Relaxed structures from a DFT study of TiBr4 adsorbed on bare NiAl(110)

They can include metastable forms and reference structures, such as a clean host or a free molecule. Learned potentials proposed many of the starting structures, and made any amorphous part.

A slab (Al32Br4Ni32Ti), relaxed in rev-vdW-DF2 with the first 32 atoms held:
69
Lattice="11.5225 0 0 -5.7612 8.1476 0 0 0 27.2187" pbc="T T F"
Al 1.441 0 5.04
Al 4.321 0 5.04
Al 7.202 0 5.04
Al 10.082 0 5.04
Ni 0 2.037 5.04
Ni 2.88 2.037 5.04
Ni 5.761 2.037 5.04
Ni 8.641 2.037 5.04
Al -1.441 4.074 5.04
Al 1.441 4.074 5.04
Al 4.321 4.074 5.04
Al 7.202 4.074 5.04
Ni -2.88 6.111 5.04
Ni 0 6.111 5.04
Ni 2.88 6.111 5.04
Ni 5.761 6.111 5.04
Ni 0 0 7.078
Ni 2.88 0 7.078
Ni 5.761 0 7.078
Ni 8.641 0 7.078
Al -1.441 2.037 7.078
Al 1.441 2.037 7.078
Al 4.321 2.037 7.078
Al 7.202 2.037 7.078
Ni -2.88 4.074 7.078
Ni 0 4.074 7.078
Ni 2.88 4.074 7.078
Ni 5.761 4.074 7.078
Al -4.321 6.111 7.078
Al -1.441 6.111 7.078
Al 1.441 6.111 7.078
Al 4.321 6.111 7.078
Al 4.324 0.003 9.093
Al 7.198 0.003 9.092
Ni 2.862 2.038 9.124
Ni 5.761 2.037 9.06
Ni 8.66 2.038 9.113
Ni -0.002 2.05 9.131
Al -1.441 4.075 9.105
Al 1.441 4.073 9.105
Al 4.328 4.073 9.098
Al 7.194 4.075 9.098
Ni -2.862 6.111 9.124
Ni 0.002 6.098 9.131
Ni 2.862 6.111 9.113
Ni 5.762 6.111 9.06
Al -4.325 8.145 9.093
Al 4.325 8.145 9.092
Ni 2.881 0 10.997
Ni 5.762 0.001 10.995
Ni 8.642 0 10.995
Ni 11.521 0 10.995
Ni 2.909 4.075 10.995
Ni 5.761 4.074 11.026
Ni 8.613 4.073 10.994
Ni 0 4.074 11.095
Al 4.35 2.03 11.22
Al 7.175 2.033 11.221
Al 4.347 6.115 11.221
Al 7.172 6.118 11.22
Al 1.447 2.012 11.335
Al 10.074 2.015 11.34
Al -1.447 6.136 11.335
Al 1.448 6.133 11.34
Ti 0.001 4.071 13.379
Br 1.759 2.32 13.934
Br 9.814 2.275 13.946
Br -1.758 5.822 13.933
Br 1.709 5.868 13.945

A slab (Al32Br4Ni32Ti), relaxed in vdW-DF2 with the first 32 atoms held:
69
Lattice="11.7522 0 0 -5.8761 8.3101 0 0 0 27.7614" pbc="T T F"
Al 1.469 0 5.141
Al 4.407 0 5.141
Al 7.346 0 5.141
Al 10.283 0 5.141
Ni 0 2.078 5.141
Ni 2.938 2.078 5.141
Ni 5.876 2.078 5.141
Ni 8.814 2.078 5.141
Al -1.469 4.155 5.141
Al 1.469 4.155 5.141
Al 4.407 4.155 5.141
Al 7.346 4.155 5.141
Ni -2.938 6.233 5.141
Ni 0 6.233 5.141
Ni 2.938 6.233 5.141
Ni 5.876 6.233 5.141
Ni 0 0 7.219
Ni 2.938 0 7.219
Ni 5.876 0 7.219
Ni 8.814 0 7.219
Al -1.469 2.078 7.219
Al 1.469 2.078 7.219
Al 4.407 2.078 7.219
Al 7.346 2.078 7.219
Ni -2.938 4.155 7.219
Ni 0 4.155 7.219
Ni 2.938 4.155 7.219
Ni 5.876 4.155 7.219
Al -4.407 6.233 7.219
Al -1.469 6.233 7.219
Al 1.469 6.233 7.219
Al 4.407 6.233 7.219
Ni 5.876 2.075 9.229
Ni 5.876 6.235 9.229
Al 4.411 0.003 9.281
Al 7.342 0.003 9.281
Ni -0.002 2.094 9.306
Ni 2.918 2.08 9.292
Ni 8.834 2.081 9.28
Al -1.457 4.156 9.31
Al 1.457 4.154 9.31
Al 4.418 4.154 9.28
Al 7.334 4.156 9.28
Ni -2.918 6.229 9.292
Ni 0.002 6.216 9.306
Ni 2.918 6.229 9.28
Al -4.411 8.307 9.281
Al 4.41 8.307 9.281
Ni -0.002 0.004 11.229
Ni 2.938 0 11.228
Ni 8.814 -0.001 11.229
Ni 2.977 4.157 11.213
Ni 8.775 4.152 11.213
Ni 0.002 8.305 11.229
Ni 5.876 4.155 11.259
Al 4.441 2.07 11.447
Ni 0 4.155 11.402
Al 7.312 6.24 11.447
Al 7.316 2.071 11.452
Al 4.436 6.238 11.452
Al 1.486 2.048 11.584
Al 10.264 2.051 11.591
Al -1.486 6.261 11.584
Al 1.488 6.258 11.591
Ti 0 4.155 13.758
Br 10.003 2.326 14.325
Br 1.794 2.357 14.305
Br -1.794 5.953 14.305
Br 1.749 5.983 14.325
